Relaxed surfaces of Gd2MoO6 (I41/acd)

Miller indices refer to the conventional cell with roughly a = 5.6 Å, c = 31.2 Å. A slab's termination, or an adsorbate's site, needn't be the most stable one. Unless it was free, the lattice is the bulk crystal's, which may come from another functional.

A (116) slab with H added as an adsorbate (24 Gd, 1 H, 12 Mo and 72 O atoms, net moment 1 μB), relaxed in r2SCAN+U with the first 34 atoms held:
109
Lattice="7.8442 0 0 0 19.5639 0 0 0 25.2117" pbc="T T F"
O 4.807 3.208 6.636
O 6.954 12.981 6.634
O 6.872 7.945 7.501
O 2.912 8.023 7.493
O 4.887 17.728 7.501
O 1.002 17.806 7.491
O 7.564 1.478 7.621
O 0.986 4.178 7.618
O 4.195 11.26 7.619
O 2.929 13.96 7.617
O 2.429 1.561 7.66
O 1.485 11.341 7.662
Gd 4.917 8.843 8.145
Gd 6.842 18.627 8.146
Mo 1.025 2.472 8.222
Mo 4.838 2.643 8.241
Gd 0.945 8.93 8.167
Mo 2.89 12.253 8.221
Mo 6.922 12.423 8.242
Gd 2.969 18.713 8.166
O 4.936 0.833 8.306
O 6.823 10.613 8.313
Gd 2.854 5.909 8.408
Gd 6.947 5.872 8.371
Gd 1.061 15.692 8.406
Gd 4.812 15.656 8.369
O 6.276 3.506 8.934
O 4.886 6.663 8.936
O 5.485 13.29 8.933
O 6.873 16.445 8.933
O 3.492 3.573 9.052
O 0.985 6.849 9.072
O 0.424 13.355 9.05
O 2.93 16.632 9.071
O 0.952 0.004 9.621
O 2.898 9.808 9.666
O 1 2.618 10.036
O 2.93 12.426 10.034
O 5.5 8.961 10.531
O 6.135 18.676 10.492
O 6.909 5.657 10.569
O 0.417 9.12 10.637
O 4.856 15.495 10.581
O 2.909 5.714 10.666
O 1.017 15.538 10.662
O 3.339 18.899 10.657
O 6.816 11.645 10.791
O 4.915 1.931 10.853
Gd 6.855 3.435 11.298
Gd 4.937 6.583 11.261
Mo 6.813 9.946 11.288
Gd 4.873 13.32 11.314
Gd 6.824 16.411 11.252
Mo 1.119 0.161 11.361
Mo 4.898 0.155 11.379
Gd 2.976 3.516 11.402
Gd 0.956 6.581 11.38
Mo 2.875 9.985 11.419
Gd 1.009 13.397 11.414
Gd 2.964 16.485 11.351
O 2.877 8.288 11.938
O 0.994 18.049 11.922
O 7.501 0.969 12.043
O 6.819 14.218 12.046
O 4.963 4.466 12.069
O 4.328 10.803 12.076
O 2.982 14.26 12.139
O 2.353 1.221 12.203
O 0.949 4.382 12.15
O 1.569 10.974 12.181
O 6.871 7.496 12.672
O 4.88 17.443 12.689
O 6.827 10.106 13.047
O 4.928 0.554 13.195
O 4.911 13.079 13.629
O 6.794 3.245 13.671
O 4.35 6.607 13.653
O 7.41 16.378 13.653
O 3.045 3.448 13.847
O 1.555 6.594 13.763
O 0.966 13.279 13.776
O 2.368 16.435 13.777
Gd 0.904 4.225 14.308
Gd 5.008 4.37 14.251
Gd 6.778 14.029 14.282
Gd 3.029 14.057 14.321
Gd 6.982 1.107 14.415
O 2.932 9.297 14.418
O 1.031 19.093 14.392
Gd 2.898 1.213 14.483
Mo 2.972 7.495 14.458
Mo 6.865 7.679 14.48
Gd 4.88 11.001 14.529
Mo 0.923 17.27 14.459
Mo 4.932 17.508 14.502
Gd 0.996 11.098 14.552
O 4.907 15.787 15.046
O 0.983 2.145 15.143
O 6.864 5.959 15.077
O 5.485 8.6 15.06
O 0.349 8.65 15.077
O 6.353 18.386 15.085
O 6.841 11.911 15.21
O 2.957 11.98 15.194
O 3.627 18.47 15.168
O 4.977 2.092 15.553
O 3.031 6.915 16.06
O 0.887 16.7 16.064
H 4.992 2.094 16.516

A (116) slab (24 Gd, 12 Mo and 72 O atoms), relaxed in r2SCAN+U with the first 34 atoms held:
108
Lattice="7.8442 0 0 0 19.5639 0 0 0 25.2117" pbc="T T F"
O 4.807 3.208 6.636
O 6.954 12.981 6.634
O 6.872 7.945 7.501
O 2.912 8.023 7.493
O 4.887 17.728 7.501
O 1.002 17.806 7.491
O 7.564 1.478 7.621
O 0.986 4.178 7.618
O 4.195 11.26 7.619
O 2.929 13.96 7.617
O 2.429 1.561 7.66
O 1.485 11.341 7.662
Gd 4.917 8.843 8.145
Gd 6.842 18.627 8.146
Mo 1.025 2.472 8.222
Mo 4.838 2.643 8.241
Gd 0.945 8.93 8.167
Mo 2.89 12.253 8.221
Mo 6.922 12.423 8.242
Gd 2.969 18.713 8.166
O 4.936 0.833 8.306
O 6.823 10.613 8.313
Gd 2.854 5.909 8.408
Gd 6.947 5.872 8.371
Gd 1.061 15.692 8.406
Gd 4.812 15.656 8.369
O 6.276 3.506 8.934
O 4.886 6.663 8.936
O 5.485 13.29 8.933
O 6.873 16.445 8.933
O 3.492 3.573 9.052
O 0.985 6.849 9.072
O 0.424 13.355 9.05
O 2.93 16.632 9.071
O 1.026 0.032 9.663
O 2.889 9.814 9.664
O 0.986 2.643 10.034
O 2.93 12.426 10.033
O 5.485 8.966 10.535
O 6.274 18.748 10.533
O 6.902 5.684 10.569
O 0.404 9.106 10.638
O 4.857 15.467 10.567
O 3.511 18.888 10.637
O 2.897 5.731 10.665
O 1.018 15.513 10.663
O 4.94 1.856 10.785
O 6.82 11.641 10.786
Mo 4.956 0.158 11.292
Gd 6.886 3.507 11.322
Gd 4.929 6.564 11.289
Mo 6.804 9.941 11.291
Gd 4.874 13.289 11.321
Gd 6.83 16.346 11.287
Mo 1.033 0.203 11.418
Gd 2.908 3.579 11.424
Gd 0.949 6.634 11.387
Mo 2.882 9.985 11.419
Gd 1.007 13.362 11.422
Gd 2.966 16.416 11.386
O 2.894 8.286 11.924
O 1.022 18.069 11.924
O 4.94 4.413 12.047
O 6.819 14.196 12.047
O 7.431 1.037 12.072
O 0.933 4.456 12.141
O 4.328 10.819 12.072
O 2.982 14.238 12.14
O 2.35 1.178 12.177
O 1.565 10.959 12.176
O 6.852 7.5 12.677
O 4.907 17.284 12.675
O 4.945 0.33 13.047
O 6.814 10.112 13.046
O 6.85 3.291 13.637
O 4.909 13.073 13.636
O 4.337 6.573 13.656
O 7.422 16.356 13.654
O 2.951 3.482 13.779
O 1.55 6.634 13.772
O 0.964 13.264 13.777
O 2.365 16.415 13.77
Gd 4.983 4.234 14.305
Gd 0.888 4.269 14.34
Gd 6.776 14.017 14.304
Gd 3.027 14.051 14.338
O 2.907 9.307 14.401
O 1.005 19.088 14.403
Gd 6.89 1.211 14.545
Mo 2.989 7.498 14.465
Mo 6.825 7.672 14.489
Gd 4.869 10.994 14.543
Mo 0.927 17.279 14.464
Mo 4.932 17.455 14.488
Gd 2.92 1.299 14.565
Gd 0.995 11.081 14.564
O 5.423 8.585 15.049
O 6.332 18.367 15.05
O 6.852 5.964 15.091
O 0.287 8.666 15.092
O 4.906 15.746 15.089
O 3.624 18.447 15.092
O 4.923 2.12 15.219
O 0.963 2.196 15.208
O 6.836 11.904 15.218
O 2.952 11.978 15.207
O 3.021 6.935 16.071
O 0.894 16.714 16.069
